Relaxed structures from a DFT study of these cases:
- Mo(CO)6 adsorbed on a full inhibitor layer of butyltrihydroxysilane (bound by Si(nBu)(OH)3 + OH* → SiC4H11O3* + H2O; 3.6 per nm²) on amorphous Al2O3 with 7.2 OH per nm²
- the reaction Mo(CO)6 → Mo(CO)5* + CO at a full inhibitor layer of butyltrihydroxysilane (bound by Si(nBu)(OH)3 + OH* → SiC4H11O3* + H2O; 3.6 per nm²) on amorphous Al2O3 with 7.2 OH per nm²
- the reaction [C4H11O3Si]* + Mo(CO)6 → [C4H11O3Si]Mo(CO)5* + CO at a full inhibitor layer of butyltrihydroxysilane (bound by Si(nBu)(OH)3 + OH* → SiC4H11O3* + H2O; 3.6 per nm²) on amorphous Al2O3 with 7.2 OH per nm²
- Mo(CO)6 adsorbed on a full inhibitor layer of butyltrihydroxysilane (bound by Si(nBu)(OH)3 + OH* → SiC4H11O3* + H2O; 3.6 per nm²), less one molecule per cell, on amorphous Al2O3 with 7.2 OH per nm²
- the reaction [C4H11O3Si]* + Mo(CO)6 → [C4H11O3Si]Mo(CO)5* + CO at a full inhibitor layer of butyltrihydroxysilane (bound by Si(nBu)(OH)3 + OH* → SiC4H11O3* + H2O; 3.6 per nm²), less one molecule per cell, on amorphous Al2O3 with 7.2 OH per nm²
- the reaction Mo(CO)6 → Mo(CO)5* + CO at a full inhibitor layer of butyltrihydroxysilane (bound by Si(nBu)(OH)3 + OH* → SiC4H11O3* + H2O; 3.6 per nm²), less one molecule per cell, on amorphous Al2O3 with 7.2 OH per nm²

They can include metastable forms and reference structures, such as a clean host or a free molecule. Learned potentials proposed many of the starting structures, and made any amorphous part.

A slab (Al36C12H44O67Si3), relaxed in r2SCAN+rVV10 with the first 52 atoms held:
162
Lattice="10.3634 0 0 -0.0736 10.699 0 0 0 30" pbc="T T F"
H 0.559 4.656 6
H 9.607 0.713 6.199
H 5.632 10.403 6.731
O 0.467 5.129 6.829
O 9.748 10.666 6.761
H 9.216 6.821 7.071
O 5.081 10.394 7.52
H 5.85 3.325 7.611
H 1.074 0.032 7.696
O 8.667 6.339 7.703
O 9.895 2.857 7.856
O 7.309 9.059 7.923
O 7.394 1.112 8.008
O 5.21 2.731 8.013
O 2.407 3.369 8.13
Al 9.449 4.684 8.081
Al 1.776 5.05 8.104
O 2.843 6.349 8.106
Al 8.641 10.293 8.097
O 1.708 0.529 8.281
Al 1.059 2.227 8.485
Al 5.694 1.061 8.626
O 7.882 4.029 8.639
O 9.609 8.793 8.656
Al 8.473 2.212 8.85
Al 5.698 9.097 8.78
Al 8.071 7.672 8.858
O 3.776 9.044 9.201
Al 3.864 3.176 9.336
O 0.419 4.942 9.326
O 9.387 0.712 9.424
Al 3.141 7.388 9.432
O 4.031 1.361 9.509
O 6.329 7.542 9.528
Al 2.936 10.63 9.5
O 5.972 10.427 9.972
Al 6.879 4.149 10.114
O 0.801 2.328 10.245
O 5.134 4.168 10.174
Al 10.305 8.272 10.16
O 1.593 7.613 10.329
O 9.011 7.104 10.36
O 7.605 2.534 10.503
O 2.728 4.054 10.619
Al 0.226 0.58 10.739
O 4.096 6.629 10.674
Al 0.954 4.024 10.781
O 1.936 10.629 10.955
O 7.274 5.504 11.122
Al 5.875 6.843 11.183
O 9.971 9.604 11.252
Al 4.009 4.947 11.604
Al 5.92 10.112 11.641
Al 8.877 5.951 11.722
O 10.048 4.563 11.955
Al 8.026 1.816 12.08
Al 1.986 7.263 12.085
O 9.749 1.322 12.206
O 6.399 8.429 12.191
O 4.398 10.503 12.464
O 6.917 0.546 12.568
O 2.48 5.644 12.571
O 5.234 5.979 12.621
O 4.523 3.56 12.73
O 0.267 7.433 12.685
Al 2.557 10.382 12.708
Al 10.078 9.131 12.903
O 2.737 8.514 13.075
O 2.273 1.448 13.248
O 7.649 3.114 13.189
O 0.879 10.21 13.549
O 8.597 5.955 13.55
Al 0.399 1.187 13.698
Al 3.472 2.588 13.754
Al 6.01 3.309 13.759
Al 9.649 4.394 13.8
Al 7.074 8.471 13.872
Al 5.26 0.217 14.03
O 8.818 8.626 14.004
O 0.26 2.899 14.328
Al 2.277 5.362 14.316
Al 5.126 6.118 14.321
O 5.026 1.9 14.456
O 0.561 5.503 14.526
Al 9.964 7.037 14.474
H 1.185 3.239 14.632
O 6.512 9.944 14.741
O 2.634 3.728 14.77
O 3.651 10.126 14.814
O 9.352 0.879 14.891
O 6.011 4.679 14.886
O 3.499 6.584 14.876
O 6.486 7.134 14.854
Al 2.828 8.353 14.954
O 1.01 8.035 15.229
O 8.683 4.142 15.345
Al 7.584 5.575 15.273
Al 7.964 0.03 15.594
Al 9.109 2.486 15.743
H 3.425 10.562 15.654
O 8.997 6.732 15.994
O 7.456 1.715 16.108
H 2.517 2.468 16.248
H 0.85 8.22 16.161
O 2.214 1.588 16.531
H 5.917 7.61 16.503
H 6.775 1.971 16.732
O 3.066 8.57 16.733
O 8.051 9.788 17.02
O 10.1 2.467 17.181
H 3.774 4.058 17.206
O 7.315 5.537 17.244
O 5.464 7.428 17.349
H 2.046 4.35 17.487
H 6.544 6.075 17.544
Si 8.852 6.222 17.549
H 8.859 9.95 17.521
O 5.114 10.04 17.576
H 6.082 9.97 17.634
Si 1.008 1.591 17.667
H 9.967 4.208 17.663
H 3.206 5.641 17.72
Si 4.333 8.589 17.728
H 1.242 10.085 17.692
O 0.49 10.691 17.715
C 3.054 4.567 17.852
O 9.897 5.105 18.044
H 7.936 8.151 18.661
H 9.676 8.169 18.73
H 3.704 2.077 18.913
C 8.801 7.515 18.855
C 1.567 2.178 19.349
C 3.227 4.146 19.303
H 1.736 8.765 19.427
C 3.831 8.257 19.478
C 3.022 2.651 19.553
H 4.232 4.424 19.638
H 3.612 7.19 19.59
H 0.881 2.971 19.672
H 2.796 10.148 19.671
H 2.525 4.706 19.933
H 1.368 1.336 20.022
C 2.641 9.098 19.951
H 4.701 8.459 20.114
C 8.787 6.96 20.285
H 7.907 6.319 20.427
H 9.656 6.313 20.43
H 7.303 9.372 20.418
H 3.319 2.435 20.583
H 9.63 8.728 21.166
C 8.778 8.061 21.345
H 1.281 7.165 21.401
C 7.489 8.872 21.372
C 2.388 9.028 21.456
H 6.632 8.226 21.583
H 1.544 9.68 21.705
H 2.977 6.969 21.839
C 2.107 7.617 21.956
H 3.259 9.438 21.981
H 7.521 9.644 22.143
H 8.943 7.61 22.329
H 1.835 7.618 23.013

A slab (Al36C18H44MoO73Si3), relaxed in r2SCAN+rVV10 with the first 52 atoms held:
175
Lattice="10.3634 0 0 -0.0736 10.699 0 0 0 30" pbc="T T F"
H 0.559 4.656 6
H 9.607 0.713 6.199
H 5.632 10.403 6.731
O 0.467 5.129 6.829
O 9.748 10.666 6.761
H 9.216 6.821 7.071
O 5.081 10.394 7.52
H 5.85 3.325 7.611
H 1.074 0.032 7.696
O 8.667 6.339 7.703
O 9.895 2.857 7.856
O 7.309 9.059 7.923
O 7.394 1.112 8.008
O 5.21 2.731 8.013
O 2.407 3.369 8.13
Al 9.449 4.684 8.081
Al 1.776 5.05 8.104
O 2.843 6.349 8.106
Al 8.641 10.293 8.097
O 1.708 0.529 8.281
Al 1.059 2.227 8.485
Al 5.694 1.061 8.626
O 7.882 4.029 8.639
O 9.609 8.793 8.656
Al 8.473 2.212 8.85
Al 5.698 9.097 8.78
Al 8.071 7.672 8.858
O 3.776 9.044 9.201
Al 3.864 3.176 9.336
O 0.419 4.942 9.326
O 9.387 0.712 9.424
Al 3.141 7.388 9.432
O 4.031 1.361 9.509
O 6.329 7.542 9.528
Al 2.936 10.63 9.5
O 5.972 10.427 9.972
Al 6.879 4.149 10.114
O 0.801 2.328 10.245
O 5.134 4.168 10.174
Al 10.305 8.272 10.16
O 1.593 7.613 10.329
O 9.011 7.104 10.36
O 7.605 2.534 10.503
O 2.728 4.054 10.619
Al 0.226 0.58 10.739
O 4.096 6.629 10.674
Al 0.954 4.024 10.781
O 1.936 10.629 10.955
O 7.274 5.504 11.122
Al 5.875 6.843 11.183
O 9.971 9.604 11.252
Al 4.009 4.947 11.604
Al 5.946 10.144 11.644
Al 8.875 5.931 11.719
O 10.047 4.571 11.943
Al 8.06 1.832 12.072
Al 1.979 7.288 12.092
O 6.405 8.423 12.138
O 9.767 1.316 12.213
O 7.01 0.53 12.54
O 4.435 10.509 12.488
O 2.475 5.672 12.561
O 5.231 5.98 12.625
O 4.577 3.534 12.676
O 0.238 7.478 12.75
Al 2.578 10.412 12.728
Al 10.083 9.18 12.919
O 7.709 3.172 13.147
O 2.707 8.552 13.075
O 2.332 1.452 13.236
O 8.64 5.965 13.569
O 0.852 10.264 13.609
Al 0.401 1.247 13.711
Al 3.544 2.58 13.74
Al 6.056 3.333 13.702
Al 9.639 4.307 13.806
Al 7.009 8.451 13.803
Al 5.242 0.203 14.091
O 8.735 8.933 14.053
O 0.392 2.94 14.181
Al 2.328 5.374 14.31
Al 5.142 6.108 14.333
O 5.129 1.911 14.439
H 1.266 3.262 14.545
O 0.608 5.435 14.535
Al 10.073 6.938 14.499
O 2.809 3.787 14.737
O 6.491 9.907 14.703
O 6.528 7.116 14.802
O 3.602 10.171 14.806
O 6.048 4.67 14.862
O 3.519 6.631 14.851
O 9.211 1.046 14.963
Al 2.829 8.38 14.965
O 1.008 8.039 15.232
Al 7.622 5.552 15.264
Al 8.196 10.294 15.271
O 8.706 4.068 15.372
H 3.347 10.677 15.603
O 9.039 6.768 15.954
Al 9.041 2.475 16.123
H 2.914 2.654 16.163
H 0.843 8.251 16.16
O 2.683 1.738 16.404
H 5.95 7.673 16.454
O 3.04 8.595 16.731
O 8.054 9.748 16.879
H 6.84 2.263 16.988
O 0.15 2.504 17.048
H 1.982 4.461 17.058
O 7.341 5.605 17.164
O 5.443 7.405 17.24
O 1.028 -0.001 17.258
O 7.741 2.107 17.292
H 1.694 10.07 17.319
H 3.646 4.977 17.366
O 5.136 10.004 17.425
H 6.109 9.966 17.403
Si 1.423 1.597 17.469
H 10.19 4.365 17.53
H 6.547 6.114 17.471
Si 8.863 6.284 17.522
H 2.302 6.088 17.642
H 8.603 10.105 17.589
C 2.616 5.044 17.731
Si 4.347 8.581 17.693
O 9.919 5.173 17.993
H 3.871 2.944 18.715
H 7.85 8.089 18.764
H 9.594 8.204 18.796
C 8.762 7.499 18.888
C 1.984 2.002 19.187
C 6.199 4.111 19.23
C 2.515 4.553 19.167
O 5.585 5.083 19.296
C 3.017 3.123 19.377
H 1.743 7.97 19.372
C 3.892 8.192 19.439
C 9.623 10.567 19.362
H 1.485 4.642 19.518
H 2.412 1.078 19.588
H 4.038 7.114 19.564
H 2.282 9.626 19.592
C 5.541 1.215 19.744
Mo 7.199 2.41 19.73
H 1.114 2.211 19.812
H 3.109 5.217 19.797
C 2.486 8.593 19.891
O 4.677 0.528 20.055
H 4.627 8.664 20.095
C 8.947 3.344 20.235
H 8.138 5.928 20.25
O -0.01 10.524 20.221
C 8.815 6.791 20.255
H 3.406 3.041 20.398
H 9.816 6.379 20.396
H 6.785 8.782 20.563
O 9.873 3.762 20.764
C 7.852 0.976 21.002
H 6.317 7.252 21.309
C 6.544 3.053 21.431
C 8.436 7.672 21.442
C 6.981 8.115 21.407
C 2.283 8.484 21.402
H 1.734 6.385 21.482
H 9.095 8.544 21.491
H 1.287 8.858 21.657
H 3.446 6.68 21.785
O 8.073 0.337 21.932
H 2.997 9.154 21.894
C 2.441 7.073 21.952
H 6.705 8.658 22.312
O 6.135 3.473 22.424
H 8.618 7.1 22.357
H 2.258 7.051 23.028

A slab (Al36C17H44MoO72Si3), relaxed in r2SCAN+rVV10 with the first 52 atoms held:
173
Lattice="10.3634 0 0 -0.0736 10.699 0 0 0 30" pbc="T T F"
H 0.559 4.656 6
H 9.607 0.713 6.199
H 5.632 10.403 6.731
O 0.467 5.129 6.829
O 9.748 10.666 6.761
H 9.216 6.821 7.071
O 5.081 10.394 7.52
H 5.85 3.325 7.611
H 1.074 0.032 7.696
O 8.667 6.339 7.703
O 9.895 2.857 7.856
O 7.309 9.059 7.923
O 7.394 1.112 8.008
O 5.21 2.731 8.013
O 2.407 3.369 8.13
Al 9.449 4.684 8.081
Al 1.776 5.05 8.104
O 2.843 6.349 8.106
Al 8.641 10.293 8.097
O 1.708 0.529 8.281
Al 1.059 2.227 8.485
Al 5.694 1.061 8.626
O 7.882 4.029 8.639
O 9.609 8.793 8.656
Al 8.473 2.212 8.85
Al 5.698 9.097 8.78
Al 8.071 7.672 8.858
O 3.776 9.044 9.201
Al 3.864 3.176 9.336
O 0.419 4.942 9.326
O 9.387 0.712 9.424
Al 3.141 7.388 9.432
O 4.031 1.361 9.509
O 6.329 7.542 9.528
Al 2.936 10.63 9.5
O 5.972 10.427 9.972
Al 6.879 4.149 10.114
O 0.801 2.328 10.245
O 5.134 4.168 10.174
Al 10.305 8.272 10.16
O 1.593 7.613 10.329
O 9.011 7.104 10.36
O 7.605 2.534 10.503
O 2.728 4.054 10.619
Al 0.226 0.58 10.739
O 4.096 6.629 10.674
Al 0.954 4.024 10.781
O 1.936 10.629 10.955
O 7.274 5.504 11.122
Al 5.875 6.843 11.183
O 9.971 9.604 11.252
Al 4.009 4.947 11.604
Al 8.873 5.936 11.718
Al 5.946 10.149 11.653
O 10.047 4.573 11.944
Al 8.067 1.826 12.07
Al 1.975 7.281 12.092
O 6.387 8.42 12.147
O 9.78 1.329 12.205
O 7.054 0.5 12.53
O 4.441 10.51 12.52
O 2.471 5.662 12.562
O 5.232 5.973 12.625
O 4.571 3.535 12.684
O 0.236 7.478 12.745
Al 2.572 10.405 12.726
Al 10.078 9.18 12.915
O 2.708 8.543 13.074
O 2.327 1.45 13.229
O 7.694 3.156 13.151
O 8.635 5.977 13.561
O 0.851 10.261 13.603
Al 0.407 1.25 13.705
Al 3.535 2.577 13.736
Al 6.049 3.323 13.709
Al 9.65 4.324 13.8
Al 6.995 8.453 13.811
O 8.721 8.934 14.031
Al 5.204 0.182 14.147
O 0.382 2.942 14.203
Al 2.323 5.355 14.312
Al 5.138 6.099 14.332
O 5.109 1.903 14.451
O 0.604 5.445 14.534
Al 10.057 6.943 14.493
H 1.265 3.259 14.559
O 6.486 9.911 14.732
O 2.782 3.76 14.751
O 3.513 6.609 14.849
O 6.511 7.117 14.815
O 3.566 10.154 14.834
O 9.222 1.051 14.917
O 6.046 4.664 14.872
Al 2.811 8.358 14.961
O 0.989 8.037 15.223
Al 8.202 10.308 15.245
Al 7.616 5.564 15.272
O 8.709 4.098 15.352
H 3.273 10.657 15.622
O 9.009 6.782 15.945
Al 9.014 2.486 16.049
H 2.769 2.499 16.171
H 0.859 8.192 16.168
O 2.475 1.595 16.382
H 5.929 7.642 16.503
O 3.006 8.52 16.727
H 6.759 2.533 16.767
O 8.242 9.77 16.861
O 7.585 2.136 17.059
O 0.032 2.486 17.108
H 2.018 4.341 17.107
O 7.353 5.586 17.195
O 5.429 7.378 17.295
H 3.701 4.789 17.412
O 5.035 9.975 17.408
H 9.042 9.985 17.355
O 0.689 10.645 17.362
Si 1.264 1.522 17.519
H 6.553 6.066 17.522
Si 8.86 6.324 17.528
H 1.392 9.995 17.512
H 10.167 4.407 17.551
H 5.988 10.035 17.56
H 2.398 5.949 17.7
Si 4.292 8.531 17.705
C 2.676 4.894 17.782
O 9.97 5.256 17.976
H 3.852 2.739 18.731
H 7.848 8.179 18.691
H 9.584 8.248 18.837
C 8.73 7.561 18.873
C 1.937 1.86 19.209
C 2.56 4.396 19.215
H 1.656 7.903 19.263
Mo 7.4 2.164 19.444
C 3.011 2.945 19.404
C 6.269 3.857 19.421
C 3.793 8.16 19.445
H 2.376 0.909 19.533
O 5.683 4.84 19.535
H 2.154 9.576 19.457
H 1.534 4.518 19.567
H 3.942 7.086 19.6
C 8.713 0.618 19.676
C 5.734 1.001 19.666
C 2.356 8.556 19.802
H 1.106 2.038 19.897
H 3.177 5.031 19.852
O 9.454 10.555 19.948
C 8.992 3.294 20.003
O 4.843 0.435 20.122
H 4.488 8.66 20.125
H 7.906 6.095 20.249
C 8.681 6.87 20.249
H 3.407 2.83 20.417
H 9.625 6.348 20.414
H 6.915 9.082 20.457
O 9.811 3.82 20.613
C 2.054 8.504 21.298
C 7.177 2.152 21.376
H 1.491 6.409 21.384
H 6.251 7.724 21.368
C 8.413 7.822 21.413
C 7.042 8.479 21.361
H 9.192 8.588 21.441
H 1.048 8.9 21.465
H 3.172 6.711 21.82
H 2.741 9.183 21.815
C 2.158 7.108 21.896
H 6.881 9.142 22.213
H 8.505 7.254 22.344
O 7.042 2.135 22.521
H 1.886 7.112 22.953

A slab (Al36C18H44MoO73Si3), relaxed in r2SCAN+rVV10 with the first 52 atoms held:
175
Lattice="10.3634 0 0 -0.0736 10.699 0 0 0 30" pbc="T T F"
H 0.559 4.656 6
H 9.607 0.713 6.199
H 5.632 10.403 6.731
O 0.467 5.129 6.829
O 9.748 10.666 6.761
H 9.216 6.821 7.071
O 5.081 10.394 7.52
H 5.85 3.325 7.611
H 1.074 0.032 7.696
O 8.667 6.339 7.703
O 9.895 2.857 7.856
O 7.309 9.059 7.923
O 7.394 1.112 8.008
O 5.21 2.731 8.013
O 2.407 3.369 8.13
Al 9.449 4.684 8.081
Al 1.776 5.05 8.104
O 2.843 6.349 8.106
Al 8.641 10.293 8.097
O 1.708 0.529 8.281
Al 1.059 2.227 8.485
Al 5.694 1.061 8.626
O 7.882 4.029 8.639
O 9.609 8.793 8.656
Al 8.473 2.212 8.85
Al 5.698 9.097 8.78
Al 8.071 7.672 8.858
O 3.776 9.044 9.201
Al 3.864 3.176 9.336
O 0.419 4.942 9.326
O 9.387 0.712 9.424
Al 3.141 7.388 9.432
O 4.031 1.361 9.509
O 6.329 7.542 9.528
Al 2.936 10.63 9.5
O 5.972 10.427 9.972
Al 6.879 4.149 10.114
O 0.801 2.328 10.245
O 5.134 4.168 10.174
Al 10.305 8.272 10.16
O 1.593 7.613 10.329
O 9.011 7.104 10.36
O 7.605 2.534 10.503
O 2.728 4.054 10.619
Al 0.226 0.58 10.739
O 4.096 6.629 10.674
Al 0.954 4.024 10.781
O 1.936 10.629 10.955
O 7.274 5.504 11.122
Al 5.875 6.843 11.183
O 9.971 9.604 11.252
Al 4.009 4.947 11.604
Al 8.871 5.959 11.724
Al 5.962 10.139 11.669
O 10.047 4.581 11.968
Al 8.077 1.803 12.057
Al 1.97 7.249 12.082
O 9.807 1.377 12.178
O 6.379 8.4 12.16
O 7.197 0.389 12.486
O 4.451 10.522 12.549
O 2.455 5.62 12.561
O 5.228 5.973 12.618
O 4.526 3.564 12.741
O 0.256 7.446 12.716
Al 2.56 10.373 12.732
Al 10.045 9.144 12.904
O 2.753 8.478 13.065
O 2.251 1.477 13.198
O 7.629 3.059 13.202
O 0.865 10.212 13.532
O 8.59 5.973 13.57
Al 0.417 1.204 13.664
Al 3.452 2.595 13.724
Al 6.001 3.272 13.784
Al 9.65 4.428 13.814
Al 7.042 8.462 13.813
O 8.786 8.644 14.029
Al 5.04 0.15 14.245
O 0.232 2.92 14.319
Al 2.27 5.326 14.303
Al 5.108 6.103 14.313
O 4.969 1.884 14.476
Al 9.976 7.065 14.522
H 1.149 3.245 14.646
O 0.566 5.527 14.552
O 6.406 9.903 14.696
O 3.311 10.211 14.729
O 9.353 0.873 14.809
O 2.615 3.699 14.793
O 6.462 7.143 14.845
O 6.006 4.673 14.885
O 3.471 6.535 14.858
Al 2.796 8.307 14.939
Al 7.561 5.596 15.255
O 0.994 8.084 15.304
Al 7.935 0.016 15.421
H 2.936 0.06 15.414
O 8.65 4.152 15.358
Al 9.057 2.463 15.658
O 7.412 1.674 15.961
O 9.031 6.655 16.043
H 0.736 8.676 16.031
H 2.369 2.302 16.057
O 2.05 1.402 16.265
H 6.106 8.023 16.372
H 6.717 1.881 16.592
O 3.375 8.503 16.602
O 8.301 9.805 16.82
O 4.95 10.657 16.955
O 10.054 2.401 17.108
H 4.496 0.678 17.32
H 4.187 4.812 17.302
O 7.147 5.794 17.254
O 5.931 8.238 17.313
H 7.577 9.379 17.297
H 9.792 10.252 17.355
Si 0.89 1.358 17.481
H 1.79 4.155 17.488
H 6.493 6.495 17.47
Si 4.529 9.123 17.507
O 0.386 10.488 17.459
Si 8.761 6.219 17.596
H 9.696 4.035 17.689
H 3.207 6.192 17.809
O 5.892 2.82 18.027
H 3.582 2.488 18.129
C 3.56 5.203 18.109
O 9.371 4.808 18.21
C 2.403 4.252 18.395
H 8.995 8.49 18.403
H 0.935 7.48 18.535
C 6.678 3.251 18.755
C 2.868 2.876 18.862
C 9.146 7.509 18.85
H 4.198 5.32 18.992
C 1.732 1.865 19.061
H 1.736 4.679 19.153
C 4.181 9.207 19.314
C 0.229 7.415 19.374
H 2.121 0.959 19.541
H 3.215 9.705 19.455
H 5.478 0.245 19.747
H 8.446 7.44 19.685
H 4.042 8.185 19.692
O 8.96 0.788 19.822
C 8.775 1.92 19.831
H 0.997 2.273 19.763
H 3.435 2.995 19.792
H 0.39 6.437 19.838
H 6.244 9.417 19.927
H 0.484 9.485 19.888
Mo 8.107 3.84 20.031
C 5.286 9.915 20.114
C 7.033 5.525 20.439
C 0.56 8.513 20.385
O 6.307 6.365 20.737
H 1.605 8.391 20.683
C 9.658 4.315 21.32
H 9.004 8.733 21.398
C 7.09 3.077 21.513
H 3.936 1.086 21.613
C 10.043 8.489 21.627
C 5.03 9.958 21.619
H 2.878 10.315 21.613
C 3.399 5.229 21.684
O 2.976 6.269 21.779
C 3.869 0.066 22.002
H 4.936 8.932 21.993
O 0.142 4.518 22.059
H 10.063 7.506 22.105
H 5.906 10.391 22.11
O 6.478 2.617 22.375
H 0.024 9.22 22.362
H 3.764 0.135 23.085

A slab (Al36C17H44MoO72Si3), relaxed in r2SCAN+rVV10 with the first 52 atoms held:
173
Lattice="10.3634 0 0 -0.0736 10.699 0 0 0 30" pbc="T T F"
H 0.559 4.656 6
H 9.607 0.713 6.199
H 5.632 10.403 6.731
O 0.467 5.129 6.829
O 9.748 10.666 6.761
H 9.216 6.821 7.071
O 5.081 10.394 7.52
H 5.85 3.325 7.611
H 1.074 0.032 7.696
O 8.667 6.339 7.703
O 9.895 2.857 7.856
O 7.309 9.059 7.923
O 7.394 1.112 8.008
O 5.21 2.731 8.013
O 2.407 3.369 8.13
Al 9.449 4.684 8.081
Al 1.776 5.05 8.104
O 2.843 6.349 8.106
Al 8.641 10.293 8.097
O 1.708 0.529 8.281
Al 1.059 2.227 8.485
Al 5.694 1.061 8.626
O 7.882 4.029 8.639
O 9.609 8.793 8.656
Al 8.473 2.212 8.85
Al 5.698 9.097 8.78
Al 8.071 7.672 8.858
O 3.776 9.044 9.201
Al 3.864 3.176 9.336
O 0.419 4.942 9.326
O 9.387 0.712 9.424
Al 3.141 7.388 9.432
O 4.031 1.361 9.509
O 6.329 7.542 9.528
Al 2.936 10.63 9.5
O 5.972 10.427 9.972
Al 6.879 4.149 10.114
O 0.801 2.328 10.245
O 5.134 4.168 10.174
Al 10.305 8.272 10.16
O 1.593 7.613 10.329
O 9.011 7.104 10.36
O 7.605 2.534 10.503
O 2.728 4.054 10.619
Al 0.226 0.58 10.739
O 4.096 6.629 10.674
Al 0.954 4.024 10.781
O 1.936 10.629 10.955
O 7.274 5.504 11.122
Al 5.875 6.843 11.183
O 9.971 9.604 11.252
Al 4.009 4.947 11.604
Al 8.872 5.958 11.724
Al 5.962 10.139 11.67
O 10.047 4.581 11.968
Al 8.076 1.801 12.056
Al 1.971 7.249 12.081
O 9.807 1.38 12.176
O 6.378 8.4 12.16
O 7.206 0.382 12.483
O 2.455 5.62 12.562
O 5.228 5.972 12.618
O 4.454 10.523 12.555
O 4.523 3.563 12.742
O 0.257 7.446 12.716
Al 2.562 10.373 12.734
Al 10.046 9.144 12.903
O 2.753 8.478 13.065
O 2.25 1.477 13.203
O 7.624 3.055 13.2
O 0.864 10.213 13.531
O 8.591 5.972 13.569
Al 0.415 1.206 13.658
Al 3.452 2.595 13.728
Al 5.999 3.273 13.783
Al 9.654 4.429 13.815
Al 7.042 8.464 13.812
O 8.787 8.644 14.028
Al 5.039 0.149 14.256
O 0.236 2.921 14.318
Al 2.271 5.326 14.304
Al 5.108 6.105 14.313
O 4.97 1.885 14.479
Al 9.975 7.065 14.522
H 1.153 3.244 14.648
O 0.567 5.528 14.553
O 6.41 9.905 14.698
O 3.303 10.214 14.727
O 9.357 0.875 14.808
O 2.617 3.7 14.798
O 6.462 7.145 14.843
O 6.006 4.674 14.883
O 3.471 6.534 14.86
Al 2.795 8.306 14.938
Al 7.56 5.596 15.251
O 0.993 8.084 15.304
Al 7.942 0.016 15.421
H 2.931 0.063 15.414
O 8.65 4.15 15.355
Al 9.064 2.464 15.661
O 7.423 1.67 15.972
O 9.03 6.653 16.041
H 0.736 8.677 16.03
H 2.406 2.327 16.094
O 2.111 1.424 16.325
H 6.113 8.047 16.377
H 6.713 1.884 16.585
O 3.376 8.506 16.598
O 8.322 9.805 16.815
O 4.938 10.672 16.935
O 10.076 2.41 17.099
H 4.439 0.684 17.249
O 7.139 5.803 17.248
O 5.933 8.261 17.317
H 7.603 9.393 17.311
H 9.817 10.27 17.351
Si 0.909 1.375 17.5
H 1.816 4.134 17.471
H 4.191 4.887 17.492
H 6.487 6.505 17.463
Si 4.525 9.138 17.501
O 0.411 10.503 17.457
Si 8.753 6.221 17.594
H 9.702 4.042 17.683
H 3.116 6.232 17.874
O 5.847 2.872 17.971
O 9.356 4.806 18.204
C 3.477 5.264 18.23
H 3.585 2.536 18.308
H 9.077 8.487 18.347
C 2.337 4.273 18.428
C 6.639 3.278 18.707
H 0.929 7.341 18.673
C 9.135 7.518 18.841
C 2.805 2.925 18.969
C 1.689 1.883 19.113
H 1.588 4.689 19.111
H 4.02 5.427 19.167
C 4.167 9.23 19.306
H 3.194 9.718 19.439
C 0.17 7.36 19.466
H 2.084 0.983 19.598
H 8.371 7.53 19.622
H 5.435 0.286 19.746
O 8.887 0.756 19.747
H 4.037 8.208 19.685
C 8.713 1.89 19.773
H 0.916 2.264 19.789
H 3.293 3.086 19.938
H 0.527 9.431 19.91
H 6.227 9.471 19.918
Mo 8.074 3.816 19.999
H 0.237 6.396 19.978
C 5.26 9.952 20.108
C 7.038 5.521 20.433
C 0.509 8.479 20.45
O 6.33 6.37 20.745
H 1.524 8.306 20.82
C 9.624 4.233 21.313
H 8.91 8.863 21.319
C 7.026 3.047 21.453
H 3.894 1.095 21.626
C 9.913 8.567 21.63
C 5.006 9.981 21.614
H 2.851 10.315 21.607
C 3.836 0.07 22.003
H 4.926 8.951 21.98
O 0.098 4.401 22.07
H 9.836 7.606 22.147
H 5.877 10.421 22.108
O 6.39 2.591 22.301
H 10.255 9.307 22.356
H 3.728 0.126 23.087
